Relaxed structures from a DFT study of the perfect 60° dislocation in ZnTe (F-43m)

They can include metastable forms and reference structures, such as a clean host or a free molecule. Learned potentials proposed many of the starting structures, and made any amorphous part.

A clean dipole's atoms and cell (144 Te and 144 Zn atoms), relaxed in r2SCAN:
288
Lattice="20.0671 -21.2221 -1.0443 25.0676 21.2221 0.9107 0 0 8.6483" pbc="T T T"
Te 21.36 -19.95 0.047
Zn 21.828 -1.323 0.03
Te 26.84 -2.255 0.084
Te 19.34 -2.194 0.055
Zn 29.396 -1.466 0.114
Zn 14.467 -1.314 0.091
Te 24.47 -16.422 0.217
Te 17.012 -16.297 0.242
Zn 19.514 -15.432 0.198
Te 24.577 -5.784 0.212
Zn 27.096 -4.889 0.246
Zn 19.55 -4.845 0.193
Te 27.19 -12.913 0.342
Te 19.623 -12.783 0.272
Zn 14.67 -11.851 0.345
Zn 22.136 -11.943 0.264
Te 22.146 -9.29 0.266
Zn 17.144 -8.362 0.299
Zn 24.664 -8.434 0.291
Te 17.057 -5.714 0.257
Te 12.192 -12.714 0.439
Zn 29.717 -11.953 0.45
Te 29.766 -9.285 0.383
Te 14.65 -9.212 0.381
Te 32.297 -5.576 0.375
Zn 12.124 -4.954 0.428
Te 12.072 -2.302 0.439
Zn 9.668 -8.486 0.54
Zn 32.277 -8.241 0.461
Te 9.666 -5.855 0.61
Zn 34.849 -4.654 0.61
Te 35.291 -1.95 0.595
Zn 7.23 -2.108 0.716
Zn 37.954 -1.243 0.79
Te 4.741 -2.436 0.891
Zn 41.736 2.289 1.018
Te 39.277 1.285 1.09
Zn 3.855 2.167 1.189
Zn 34.642 2.59 1.334
Zn 6.964 5.637 1.335
Zn 37.245 5.882 1.272
Te 34.742 5.163 1.407
Zn 32.24 9.304 1.496
Te 10.135 1.191 1.585
Te 12.335 4.856 1.639
Zn 29.896 5.684 1.634
Te 29.803 8.342 1.617
Te 14.763 8.46 1.627
Te 32.24 11.925 1.552
Te 32.498 1.179 1.717
Zn 14.868 5.808 1.719
Te 22.321 8.389 1.737
Zn 24.825 9.228 1.71
Zn 17.285 9.37 1.693
Te 24.777 11.877 1.713
Te 17.271 12.035 1.658
Zn 27.272 12.699 1.664
Zn 19.808 12.858 1.716
Te 27.285 15.342 1.73
Zn 29.75 16.156 1.655
Zn 12.525 2.223 1.848
Te 27.426 4.812 1.763
Te 19.947 4.893 1.81
Zn 22.46 5.737 1.807
Te 19.913 15.514 1.759
Zn 22.443 16.375 1.78
Zn 27.678 2.155 1.915
Te 22.828 19.019 1.868
Zn 25.373 19.949 1.853
Te 25.194 1.275 1.98
Te 17.747 1.356 1.955
Zn 20.24 2.247 1.959
Zn 20.266 -18.977 2.229
Te 23.072 -2.235 2.213
Zn 25.578 -1.375 2.218
Zn 18.124 -1.283 2.207
Te 15.66 -2.187 2.293
Te 30.754 -2.118 2.307
Te 20.713 -16.346 2.356
Zn 23.249 -15.484 2.377
Zn 15.844 -15.356 2.415
Te 23.38 -12.837 2.434
Zn 18.398 -11.881 2.44
Zn 20.895 -8.391 2.424
Te 28.409 -5.762 2.432
Te 20.797 -5.74 2.363
Zn 23.308 -4.885 2.356
Zn 15.824 -4.841 2.421
Te 15.902 -12.721 2.495
Zn 25.911 -11.994 2.493
Te 25.943 -9.336 2.464
Te 18.389 -9.237 2.456
Zn 28.457 -8.404 2.527
Zn 30.901 -4.695 2.486
Zn 10.725 -1.198 2.45
Zn 13.407 -8.403 2.568
Te 13.361 -5.759 2.58
Te 10.933 -9.291 2.677
Te 33.551 -9.185 2.651
Zn 34.559 -0.532 2.697
Te 36.155 -5.577 2.78
Zn 8.412 -5.038 2.786
Te 5.94 -5.861 2.89
Zn 38.73 -4.793 2.878
Te 8.455 -2.386 2.898
Te 39.162 -2.154 2.955
Zn 41.756 -1.238 2.989
Zn 3.827 -1.225 3.095
Te 5.053 1.084 3.217
Te 42.819 1.302 3.174
Zn 38.33 2.391 3.257
Te 38.439 5.008 3.416
Te 35.838 1.681 3.478
Te 8.384 4.859 3.548
Zn 36.001 9.303 3.529
Zn 8.93 2.328 3.551
Zn 33.483 5.904 3.589
Te 33.496 8.518 3.641
Zn 10.941 5.75 3.699
Te 10.963 8.397 3.692
Zn 30.989 12.732 3.728
Zn 31.299 2.129 3.839
Te 31.125 4.806 3.789
Zn 28.56 9.202 3.789
Zn 13.48 9.371 3.766
Te 28.52 11.851 3.816
Zn 16.001 12.965 3.809
Te 16.155 4.909 3.914
Zn 26.199 5.701 3.923
Te 26.071 8.354 3.869
Te 18.549 8.456 3.871
Zn 21.075 9.295 3.895
Te 21.051 11.95 3.881
Zn 23.562 12.797 3.883
Te 23.648 15.452 3.938
Zn 26.149 16.318 3.914
Te 13.97 1.311 4.013
Te 23.708 4.839 3.978
Zn 18.68 5.801 3.955
Te 26.446 18.965 4.015
Te 28.865 1.227 4.091
Te 21.473 1.325 4.145
Zn 23.968 2.185 4.125
Zn 16.469 2.268 4.068
Te 21.384 -19.96 4.381
Te 26.838 -2.256 4.407
Te 19.349 -2.195 4.383
Zn 29.395 -1.467 4.437
Zn 14.442 -1.297 4.449
Zn 21.835 -1.322 4.355
Te 24.502 -16.451 4.51
Zn 19.506 -15.428 4.524
Te 24.576 -5.785 4.534
Zn 19.555 -4.847 4.52
Te 17.006 -16.295 4.566
Te 19.621 -12.78 4.596
Zn 22.133 -11.935 4.597
Te 22.144 -9.285 4.592
Zn 17.149 -8.364 4.623
Zn 24.665 -8.434 4.612
Te 17.063 -5.717 4.581
Zn 27.096 -4.89 4.567
Te 11.981 -2.189 4.609
Te 27.19 -12.903 4.673
Zn 14.674 -11.864 4.674
Te 29.766 -9.28 4.715
Te 14.66 -9.228 4.717
Te 32.299 -5.574 4.701
Zn 12.094 -4.866 4.711
Te 12.191 -12.714 4.768
Zn 29.713 -11.947 4.786
Zn 9.675 -8.495 4.848
Zn 32.278 -8.239 4.79
Te 9.668 -5.863 4.907
Zn 34.851 -4.652 4.936
Te 35.295 -1.949 4.919
Zn 7.369 -1.23 5.022
Zn 4.768 -4.96 5.075
Zn 37.96 -1.241 5.113
Te 4.979 -2.32 5.167
Zn 3.91 2.111 5.336
Zn 41.729 2.291 5.342
Te 39.273 1.285 5.412
Zn 37.245 5.882 5.599
Te 8.859 0.884 5.667
Zn 34.644 2.59 5.66
Te 34.742 5.163 5.733
Zn 7.001 5.652 5.721
Zn 32.241 9.302 5.817
Te 29.805 8.339 5.94
Te 32.243 11.924 5.871
Te 32.499 1.181 6.041
Te 12.279 4.806 5.954
Zn 29.896 5.682 5.957
Zn 14.844 5.793 6.048
Te 14.75 8.445 5.955
Zn 24.834 9.246 6.033
Zn 17.277 9.359 6.022
Te 24.8 11.9 6.036
Te 17.264 12.026 5.983
Zn 27.296 12.746 5.987
Zn 19.801 12.853 6.042
Te 27.426 4.811 6.088
Te 19.953 4.895 6.131
Zn 22.466 5.743 6.129
Te 22.33 8.397 6.06
Te 27.356 15.399 6.055
Te 19.904 15.509 6.084
Zn 22.431 16.371 6.106
Zn 27.68 2.154 6.239
Zn 13.167 2.371 6.214
Te 22.809 19.016 6.196
Zn 25.342 19.953 6.178
Te 25.197 1.274 6.305
Te 17.724 1.362 6.272
Zn 20.223 2.245 6.28
Zn 20.26 -18.969 6.538
Te 23.073 -2.236 6.54
Zn 25.58 -1.377 6.542
Zn 18.123 -1.273 6.522
Te 15.665 -2.201 6.599
Te 30.754 -2.115 6.631
Te 20.718 -16.344 6.673
Zn 23.266 -15.513 6.676
Zn 15.844 -15.359 6.743
Te 20.8 -5.74 6.69
Zn 15.816 -4.857 6.741
Zn 23.311 -4.886 6.681
Te 23.385 -12.853 6.751
Te 15.904 -12.725 6.824
Zn 25.908 -11.985 6.821
Zn 18.399 -11.881 6.766
Te 25.941 -9.33 6.789
Te 18.39 -9.236 6.783
Zn 20.896 -8.389 6.752
Te 28.408 -5.756 6.756
Zn 30.901 -4.691 6.81
Zn 13.396 -8.377 6.876
Zn 28.454 -8.395 6.852
Te 13.336 -5.727 6.868
Zn 10.843 -1.889 6.895
Te 10.925 -9.273 7.005
Te 33.537 -9.212 6.974
Zn 34.559 -0.531 7.02
Te 36.15 -5.587 7.105
Zn 8.401 -5.159 7.096
Te 8.383 -2.528 7.131
Te 5.916 -5.904 7.219
Zn 38.726 -4.797 7.205
Te 39.158 -2.157 7.283
Zn 3.915 -1.367 7.329
Zn 41.75 -1.239 7.32
Zn 7.37 2.211 7.28
Te 42.817 1.301 7.493
Te 4.955 1.198 7.618
Zn 38.331 2.388 7.583
Te 38.44 5.005 7.741
Te 35.839 1.679 7.804
Te 8.267 4.638 7.885
Zn 33.483 5.91 7.913
Zn 35.999 9.317 7.855
Te 10.921 8.308 8.009
Te 33.496 8.524 7.966
Zn 30.976 12.697 8.048
Te 31.126 4.809 8.114
Zn 10.946 5.624 8.097
Zn 28.554 9.189 8.11
Zn 13.445 9.332 8.094
Te 28.507 11.835 8.137
Zn 15.99 12.951 8.133
Zn 31.299 2.131 8.164
Te 16.166 4.912 8.235
Zn 26.195 5.696 8.247
Te 26.065 8.347 8.192
Te 18.556 8.458 8.195
Zn 21.08 9.297 8.217
Te 21.055 11.952 8.203
Zn 23.566 12.799 8.202
Zn 26.151 16.326 8.222
Te 23.704 4.836 8.302
Zn 18.688 5.804 8.274
Te 23.651 15.454 8.255
Te 26.459 18.972 8.317
Te 28.866 1.229 8.416
Zn 23.965 2.182 8.446
Zn 16.492 2.274 8.423
Te 13.995 1.322 8.455
Te 21.469 1.324 8.464

A clean dipole's atoms and cell (144 Te and 144 Zn atoms), relaxed in r2SCAN:
288
Lattice="19.9544 -21.2792 -0.9965 24.9468 21.2792 0.7945 0 0 8.6483" pbc="T T T"
Te 11.825 -0.673 -0.028
Te 24.734 -4.033 0.103
Zn 19.714 -3.105 0.079
Zn 27.222 -3.133 0.122
Te 22.124 -18.273 0.215
Te 22.373 -7.565 0.24
Zn 24.871 -6.695 0.242
Te 17.251 -3.993 0.157
Zn 17.249 -17.234 0.272
Te 24.863 -14.697 0.319
Zn 19.894 -13.748 0.311
Te 19.919 -11.091 0.325
Te 27.448 -11.137 0.347
Zn 22.426 -10.228 0.305
Te 29.978 -7.5 0.321
Zn 17.387 -6.637 0.282
Te 32.57 -3.801 0.254
Te 17.369 -14.599 0.358
Zn 27.402 -13.833 0.377
Zn 29.949 -10.201 0.411
Zn 14.969 -10.14 0.411
Te 14.913 -7.515 0.4
Zn 32.484 -6.527 0.393
Zn 12.262 -3.266 0.385
Te 12.479 -10.988 0.532
Zn 32.69 0.872 0.49
Zn 9.939 -6.728 0.646
Zn 35.212 -3.118 0.696
Te 7.479 -7.622 0.753
Te 9.854 -4.131 0.784
Te 40.194 -3.972 0.796
Zn 5.16 -3.157 0.9
Te 5.735 -0.633 0.928
Te 43.424 -0.495 0.962
Zn 38.719 0.623 0.957
Te 36.143 -0.462 1.101
Zn 1.163 0.497 1.193
Te 39.639 3.13 1.151
Zn 4.907 3.899 1.212
Zn 34.954 4.243 1.28
Zn 37.424 7.69 1.265
Te 34.954 6.827 1.386
Te 10.112 2.944 1.464
Te 32.543 3.3 1.512
Te 12.537 6.617 1.524
Zn 29.998 7.572 1.542
Te 15.016 10.216 1.517
Zn 32.441 11.059 1.473
Zn 12.559 3.941 1.603
Te 27.557 6.621 1.635
Zn 15.032 7.533 1.594
Te 29.964 10.185 1.568
Zn 25.023 11.024 1.645
Zn 17.522 11.097 1.616
Te 17.56 13.778 1.627
Zn 27.537 14.55 1.646
Te 17.752 3.095 1.742
Zn 27.682 3.986 1.668
Te 20.095 6.627 1.678
Zn 22.586 7.499 1.682
Te 22.53 10.151 1.66
Te 25.043 13.665 1.687
Zn 20.086 14.63 1.699
Te 27.634 17.17 1.739
Te 25.244 3.056 1.783
Zn 20.244 3.97 1.771
Zn 22.812 18.179 1.819
Te 15.59 -0.461 1.92
Te 30.788 -0.376 1.904
Zn 18.07 0.451 1.931
Te 23.13 -0.488 2.023
Zn 25.586 0.42 1.999
Zn 10.774 0.312 2.142
Zn 23.452 -3.134 2.243
Te 20.969 -4.009 2.265
Te 28.588 -3.971 2.308
Zn 15.973 -3.094 2.29
Zn 31.089 -3.029 2.298
Te 18.355 -18.217 2.424
Zn 20.976 -17.332 2.394
Te 26.163 -7.57 2.418
Te 18.633 -7.531 2.446
Zn 21.12 -6.662 2.394
Te 21.1 -14.665 2.469
Zn 23.637 -13.805 2.483
Zn 16.189 -13.66 2.526
Te 23.672 -11.127 2.471
Zn 26.186 -10.254 2.501
Zn 18.695 -10.178 2.489
Zn 28.659 -6.649 2.455
Te 13.56 -4.045 2.525
Te 13.682 -14.485 2.613
Te 31.198 -11.122 2.593
Te 16.197 -11.031 2.564
Te 33.73 -7.477 2.589
Zn 13.666 -6.669 2.579
Zn 11.231 -10.173 2.721
Te 11.205 -7.566 2.776
Zn 36.258 -6.637 2.802
Te 36.386 -3.948 2.922
Te 6.296 -4.135 3.033
Zn 38.98 -3.123 2.989
Zn 8.693 -3.021 2.967
Te 39.699 -0.465 3.121
Te 8.516 -0.428 3.101
Zn 42.329 0.516 3.086
Zn 4.992 0.313 3.23
Te 2.256 -0.569 3.27
Zn 35.667 0.792 3.31
Zn 38.553 4.193 3.278
Te 6.007 2.934 3.414
Te 36.077 3.322 3.485
Zn 8.662 3.815 3.515
Te 8.69 6.528 3.551
Zn 33.703 7.638 3.564
Te 33.696 10.239 3.619
Zn 31.278 4.111 3.678
Te 31.251 6.722 3.686
Zn 11.204 7.453 3.659
Zn 13.736 11.101 3.659
Zn 28.727 11.051 3.738
Zn 31.22 14.55 3.722
Te 13.985 3.103 3.796
Te 16.335 6.667 3.778
Zn 18.834 7.535 3.829
Zn 26.312 7.498 3.804
Te 26.256 10.136 3.802
Te 18.786 10.2 3.783
Zn 21.292 11.059 3.82
Te 21.329 13.72 3.847
Te 28.736 13.666 3.799
Te 28.904 3.1 3.851
Zn 16.467 4.01 3.881
Zn 23.994 3.963 3.933
Te 23.839 6.609 3.851
Zn 23.844 14.581 3.859
Te 24.004 17.23 3.948
Zn 26.528 18.14 3.922
Zn 29.38 0.503 4.015
Te 21.523 3.073 3.956
Te 19.355 -0.457 4.143
Zn 21.83 0.428 4.141
Zn 14.501 0.503 4.127
Te 26.928 -0.479 4.155
Te 12.146 -0.49 4.347
Te 24.757 -4.019 4.426
Zn 19.693 -3.097 4.402
Zn 27.25 -3.123 4.441
Te 17.23 -3.989 4.473
Te 22.121 -18.289 4.56
Zn 17.324 -17.163 4.593
Te 24.862 -14.717 4.648
Zn 19.919 -13.719 4.636
Te 19.932 -11.07 4.649
Zn 22.438 -10.213 4.628
Te 22.386 -7.552 4.564
Te 29.94 -7.533 4.645
Zn 24.884 -6.682 4.564
Zn 17.38 -6.635 4.603
Te 32.428 -3.895 4.57
Te 17.397 -14.545 4.683
Zn 27.405 -13.868 4.73
Te 27.439 -11.165 4.677
Zn 14.966 -10.155 4.74
Zn 29.931 -10.223 4.735
Te 14.912 -7.529 4.734
Zn 32.435 -6.585 4.717
Zn 12.305 -3.093 4.664
Te 12.479 -11.013 4.867
Zn 9.958 -6.685 4.942
Te 9.917 -4.078 5.02
Zn 34.953 -3.083 5.012
Te 7.498 -7.598 5.067
Zn 5.184 -3.175 5.22
Te 43.394 -0.491 5.221
Zn 9.773 0.335 5.261
Zn 1.119 0.5 5.337
Zn 39.386 0.827 5.308
Te 35.018 -0.439 5.443
Te 5.822 -0.662 5.493
Te 39.708 3.353 5.471
Zn 4.932 3.873 5.639
Zn 37.422 7.657 5.597
Te 9.983 3.003 5.707
Zn 34.89 4.23 5.685
Te 34.943 6.814 5.711
Te 32.498 3.247 5.823
Te 12.51 6.576 5.844
Te 15.006 10.2 5.843
Zn 32.449 11.078 5.794
Zn 12.524 3.877 5.868
Zn 15.008 7.51 5.916
Zn 29.999 7.582 5.851
Te 29.971 10.195 5.884
Zn 17.518 11.068 5.942
Zn 27.693 3.979 6.037
Te 20.099 6.638 6.004
Te 27.562 6.617 5.962
Zn 22.589 7.509 6.01
Te 22.529 10.161 5.985
Zn 25.023 11.031 5.968
Te 17.572 13.746 5.953
Te 25.043 13.672 6.015
Zn 20.098 14.596 6.016
Zn 27.538 14.557 5.976
Te 17.77 3.101 6.074
Te 25.25 3.056 6.108
Zn 20.254 3.984 6.1
Te 27.642 17.178 6.081
Te 20.286 17.265 6.105
Zn 22.839 18.175 6.107
Te 15.711 -0.47 6.319
Te 23.136 -0.483 6.323
Te 30.555 -0.46 6.273
Zn 25.608 0.419 6.285
Zn 18.154 0.465 6.316
Te 20.969 -4.007 6.577
Zn 15.983 -3.113 6.637
Zn 23.452 -3.129 6.56
Zn 32.815 0.733 6.569
Te 18.349 -18.218 6.749
Zn 20.946 -17.335 6.714
Te 26.152 -7.578 6.744
Zn 21.12 -6.662 6.716
Te 28.565 -4 6.652
Zn 31.073 -3.076 6.679
Te 21.096 -14.667 6.792
Zn 23.631 -13.807 6.803
Te 23.667 -11.13 6.795
Zn 26.178 -10.255 6.821
Zn 18.693 -10.179 6.815
Te 18.632 -7.53 6.767
Zn 28.648 -6.669 6.791
Te 13.544 -4.019 6.832
Zn 16.18 -13.671 6.86
Te 31.208 -11.11 6.915
Te 16.196 -11.04 6.893
Te 33.742 -7.46 6.908
Zn 13.659 -6.643 6.896
Te 13.674 -14.512 6.953
Zn 11.227 -10.142 7.036
Te 11.192 -7.532 7.096
Zn 36.273 -6.605 7.1
Te 36.416 -3.911 7.135
Zn 8.783 -3.197 7.238
Zn 39.01 -3.097 7.247
Te 6.33 -4.138 7.366
Zn 42.422 0.493 7.437
Te 39.749 -0.47 7.463
Zn 4.339 -0.269 7.51
Te 1.81 -0.632 7.571
Te 9.113 -0.595 7.588
Zn 38.534 4.16 7.692
Te 6.113 2.906 7.771
Te 36.062 3.228 7.776
Zn 34.9 0.856 7.913
Zn 8.632 3.776 7.887
Te 8.732 6.51 7.9
Zn 33.706 7.649 7.889
Te 33.698 10.251 7.942
Zn 31.322 4.167 8.003
Te 31.243 6.763 8.007
Zn 11.22 7.469 7.985
Zn 13.744 11.118 7.985
Zn 31.237 14.546 8.045
Te 13.906 3.078 8.111
Te 16.311 6.632 8.099
Zn 26.317 7.508 8.124
Te 26.261 10.144 8.123
Te 18.773 10.177 8.114
Zn 21.277 11.037 8.149
Zn 28.735 11.048 8.061
Te 28.75 13.666 8.121
Te 28.948 3.075 8.189
Zn 16.426 3.964 8.194
Te 23.845 6.612 8.173
Zn 18.813 7.509 8.154
Te 21.303 13.697 8.186
Zn 23.812 14.546 8.185
Zn 26.423 18.021 8.247
Zn 14.331 0.488 8.33
Te 21.53 3.075 8.28
Zn 23.996 3.965 8.256
Te 23.917 17.191 8.281
Zn 29.279 0.426 8.437
Te 19.417 -0.46 8.493
Te 26.844 -0.494 8.505
Zn 21.882 0.434 8.473

A clean dipole's atoms and cell (144 Te and 144 Zn atoms), relaxed in r2SCAN:
288
Lattice="18.7447 -21.1865 -2.1276 26.1732 21.1865 2.1774 0 0 8.6483" pbc="T T T"
Te 16.535 -16.326 0.009
Te 24.021 -16.327 0.016
Zn 19.031 -15.443 0.012
Te 11.539 -12.795 0.001
Te 19.026 -12.795 0.009
Te 26.512 -12.796 0.017
Zn 14.035 -11.912 0.004
Zn 21.521 -11.912 0.012
Zn 29.007 -11.912 0.02
Te 14.03 -9.264 0.001
Te 21.516 -9.264 0.009
Te 29.003 -9.264 0.017
Zn 9.039 -8.381 -0.004
Zn 16.525 -8.381 0.004
Zn 24.012 -8.381 0.012
Zn 31.498 -8.381 0.021
Te 9.034 -5.733 -0.007
Te 16.521 -5.733 0.001
Te 24.007 -5.733 0.009
Te 31.493 -5.733 0.018
Zn 11.529 -4.85 -0.004
Zn 33.989 -4.85 0.022
Zn 19.016 -4.85 0.004
Zn 26.502 -4.85 0.013
Te 4.039 -2.202 -0.014
Te 11.524 -2.202 -0.007
Te 19.011 -2.202 0.001
Te 26.497 -2.202 0.01
Te 33.984 -2.202 0.019
Te 41.47 -2.202 0.027
Zn 6.534 -1.319 -0.011
Zn 14.02 -1.319 -0.004
Zn 21.506 -1.319 0.005
Zn 28.993 -1.319 0.014
Zn 36.479 -1.319 0.022
Zn 2.79 -1.318 2.146
Te 2.786 1.33 2.144
Zn 5.282 2.212 2.147
Zn 7.771 5.742 2.147
Te 17.787 -19.857 2.174
Zn 20.283 -18.974 2.178
Te 20.278 -16.326 2.175
Zn 15.287 -15.443 2.17
Zn 22.774 -15.443 2.178
Te 15.283 -12.795 2.167
Te 22.769 -12.795 2.175
Zn 17.778 -11.912 2.17
Zn 25.265 -11.912 2.179
Te 10.287 -9.264 2.159
Te 17.773 -9.264 2.167
Te 25.26 -9.264 2.175
Te 32.746 -9.264 2.184
Zn 12.782 -8.381 2.162
Zn 20.269 -8.381 2.17
Zn 27.755 -8.381 2.179
Te 5.291 -5.733 2.151
Te 12.777 -5.733 2.159
Te 20.264 -5.733 2.167
Te 27.75 -5.733 2.176
Te 35.236 -5.733 2.184
Zn 15.273 -4.85 2.163
Zn 30.245 -4.85 2.179
Zn 7.786 -4.85 2.155
Zn 22.759 -4.85 2.171
Zn 37.732 -4.85 2.188
Te 7.782 -2.202 2.152
Te 15.268 -2.202 2.159
Te 22.754 -2.202 2.168
Te 30.241 -2.202 2.177
Te 37.727 -2.202 2.185
Zn 10.278 -1.319 2.155
Zn 17.763 -1.319 2.163
Zn 25.25 -1.319 2.171
Zn 32.736 -1.319 2.18
Zn 40.222 -1.319 2.188
Te 10.272 1.329 2.152
Te 17.758 1.329 2.16
Te 25.245 1.329 2.168
Te 32.731 1.329 2.177
Te 40.217 1.329 2.185
Zn 12.767 2.212 2.155
Zn 20.254 2.212 2.163
Zn 27.74 2.212 2.172
Zn 35.227 2.212 2.181
Zn 42.713 2.213 2.189
Te 12.763 4.86 2.152
Te 20.249 4.86 2.16
Te 27.736 4.86 2.169
Te 35.222 4.86 2.178
Zn 15.258 5.743 2.156
Zn 22.744 5.743 2.164
Zn 30.231 5.743 2.173
Zn 37.717 5.743 2.181
Te 15.254 8.391 2.153
Te 22.74 8.391 2.161
Te 30.226 8.391 2.17
Zn 17.749 9.274 2.156
Zn 25.235 9.274 2.165
Zn 32.722 9.274 2.174
Te 17.744 11.922 2.154
Te 25.231 11.922 2.162
Te 32.717 11.922 2.17
Zn 20.24 12.805 2.157
Zn 27.726 12.806 2.166
Te 20.235 15.453 2.154
Te 27.721 15.453 2.162
Zn 22.73 16.337 2.157
Zn 30.217 16.336 2.166
Zn 25.221 19.868 2.158
Te 16.535 -16.326 4.333
Te 24.022 -16.326 4.341
Zn 19.031 -15.443 4.336
Te 11.539 -12.795 4.325
Te 19.026 -12.795 4.333
Te 26.512 -12.795 4.341
Zn 14.035 -11.912 4.328
Zn 21.521 -11.912 4.336
Zn 29.008 -11.912 4.345
Te 14.03 -9.264 4.325
Te 21.516 -9.264 4.333
Te 29.003 -9.264 4.342
Zn 9.039 -8.381 4.321
Zn 16.525 -8.381 4.328
Zn 24.012 -8.381 4.336
Zn 31.498 -8.381 4.345
Te 9.034 -5.733 4.317
Te 16.52 -5.733 4.325
Te 24.007 -5.733 4.333
Te 31.493 -5.733 4.342
Zn 33.989 -4.85 4.346
Zn 11.53 -4.85 4.321
Zn 19.016 -4.85 4.328
Zn 26.502 -4.85 4.337
Te 4.038 -2.202 4.309
Te 11.525 -2.202 4.318
Te 19.011 -2.202 4.326
Te 26.497 -2.202 4.334
Te 33.984 -2.202 4.343
Zn 6.533 -1.319 4.312
Zn 14.02 -1.319 4.321
Zn 21.506 -1.319 4.329
Zn 28.993 -1.319 4.338
Zn 36.479 -1.319 4.347
Te 6.529 1.329 4.31
Te 14.015 1.329 4.318
Te 21.502 1.329 4.326
Te 28.988 1.329 4.335
Te 36.474 1.329 4.344
Zn 9.024 2.212 4.313
Zn 16.511 2.212 4.321
Zn 23.997 2.212 4.33
Zn 31.484 2.212 4.339
Zn 38.97 2.212 4.347
Te 9.019 4.86 4.31
Te 16.506 4.86 4.319
Te 23.992 4.86 4.327
Te 31.479 4.86 4.336
Te 38.965 4.861 4.344
Zn 11.515 5.743 4.313
Zn 19.001 5.743 4.322
Zn 26.488 5.743 4.33
Zn 33.974 5.743 4.339
Te 11.51 8.391 4.311
Te 18.997 8.391 4.319
Te 26.483 8.391 4.328
Te 33.969 8.391 4.336
Zn 14.005 9.274 4.314
Zn 21.492 9.274 4.322
Zn 28.978 9.274 4.331
Zn 36.465 9.274 4.34
Te 21.488 11.922 4.32
Te 28.974 11.922 4.328
Zn 16.497 12.805 4.315
Zn 23.983 12.805 4.323
Zn 31.469 12.805 4.332
Te 23.978 15.454 4.32
Zn 26.473 16.337 4.323
Te 26.468 18.985 4.321
Te 41.47 -2.202 4.351
Te 17.787 -19.857 6.499
Zn 20.283 -18.974 6.502
Te 20.278 -16.326 6.499
Zn 15.287 -15.443 6.494
Zn 22.773 -15.443 6.502
Te 15.283 -12.795 6.491
Te 22.769 -12.795 6.499
Zn 17.778 -11.912 6.494
Zn 25.264 -11.912 6.502
Te 10.287 -9.264 6.483
Te 17.773 -9.264 6.491
Te 25.259 -9.264 6.499
Te 32.746 -9.264 6.508
Zn 12.782 -8.381 6.486
Zn 20.269 -8.381 6.494
Zn 27.755 -8.381 6.503
Te 5.291 -5.733 6.475
Te 12.777 -5.733 6.483
Te 20.264 -5.733 6.491
Te 27.75 -5.733 6.5
Te 35.237 -5.733 6.509
Zn 30.245 -4.85 6.504
Zn 7.786 -4.85 6.479
Zn 15.273 -4.85 6.487
Zn 22.759 -4.85 6.495
Zn 37.732 -4.85 6.512
Te 7.781 -2.202 6.475
Te 15.268 -2.202 6.484
Te 22.754 -2.202 6.492
Te 30.241 -2.202 6.501
Te 37.727 -2.202 6.509
Zn 2.791 -1.319 6.471
Zn 10.276 -1.319 6.479
Zn 17.763 -1.319 6.487
Zn 25.25 -1.319 6.496
Zn 32.736 -1.319 6.504
Zn 40.222 -1.318 6.513
Te 2.786 1.329 6.468
Te 10.273 1.329 6.476
Te 17.759 1.329 6.484
Te 25.245 1.329 6.493
Te 32.731 1.329 6.502
Te 40.218 1.33 6.51
Zn 5.281 2.213 6.471
Zn 12.768 2.212 6.48
Zn 20.254 2.212 6.487
Zn 27.74 2.212 6.496
Zn 35.227 2.212 6.505
Zn 42.713 2.213 6.513
Te 12.762 4.86 6.476
Te 20.249 4.86 6.485
Te 27.736 4.86 6.493
Te 35.222 4.86 6.502
Zn 7.773 5.744 6.472
Zn 15.258 5.743 6.48
Zn 22.745 5.743 6.488
Zn 30.231 5.743 6.497
Zn 37.717 5.743 6.506
Te 15.253 8.391 6.477
Te 22.74 8.391 6.485
Te 30.226 8.391 6.494
Zn 17.749 9.274 6.48
Zn 25.235 9.274 6.489
Zn 32.722 9.274 6.498
Te 17.744 11.922 6.478
Te 25.231 11.922 6.486
Te 32.717 11.922 6.495
Zn 20.24 12.806 6.481
Zn 27.726 12.805 6.49
Te 20.235 15.453 6.478
Te 27.721 15.453 6.486
Zn 22.73 16.337 6.482
Zn 30.216 16.337 6.49
Zn 25.221 19.868 6.482
Te 6.529 1.329 8.634
Te 14.015 1.329 8.642
Zn 9.024 2.212 8.637
Zn 16.511 2.212 8.645
Te 9.02 4.861 8.635
Te 16.506 4.86 8.643
Zn 11.516 5.744 8.638
Zn 19.001 5.743 8.646
Te 11.511 8.392 8.635
Te 18.997 8.391 8.643
Zn 14.007 9.274 8.639
Zn 21.492 9.274 8.647
Te 21.487 11.922 8.644
Zn 16.497 12.805 8.639
Zn 23.983 12.806 8.647
Te 23.978 15.453 8.644
Zn 26.473 16.336 8.648
Te 26.469 18.985 8.645
Te 21.502 1.329 8.65
Te 28.988 1.329 8.659
Te 36.474 1.329 8.668
Zn 23.997 2.212 8.654
Zn 31.484 2.212 8.663
Zn 38.97 2.213 8.671
Te 23.992 4.86 8.651
Te 31.479 4.86 8.66
Te 38.965 4.861 8.668
Zn 26.488 5.743 8.655
Zn 33.974 5.743 8.664
Te 26.483 8.391 8.652
Te 33.969 8.391 8.661
Zn 28.978 9.274 8.655
Zn 36.465 9.274 8.664
Te 28.974 11.922 8.652
Zn 31.469 12.805 8.656
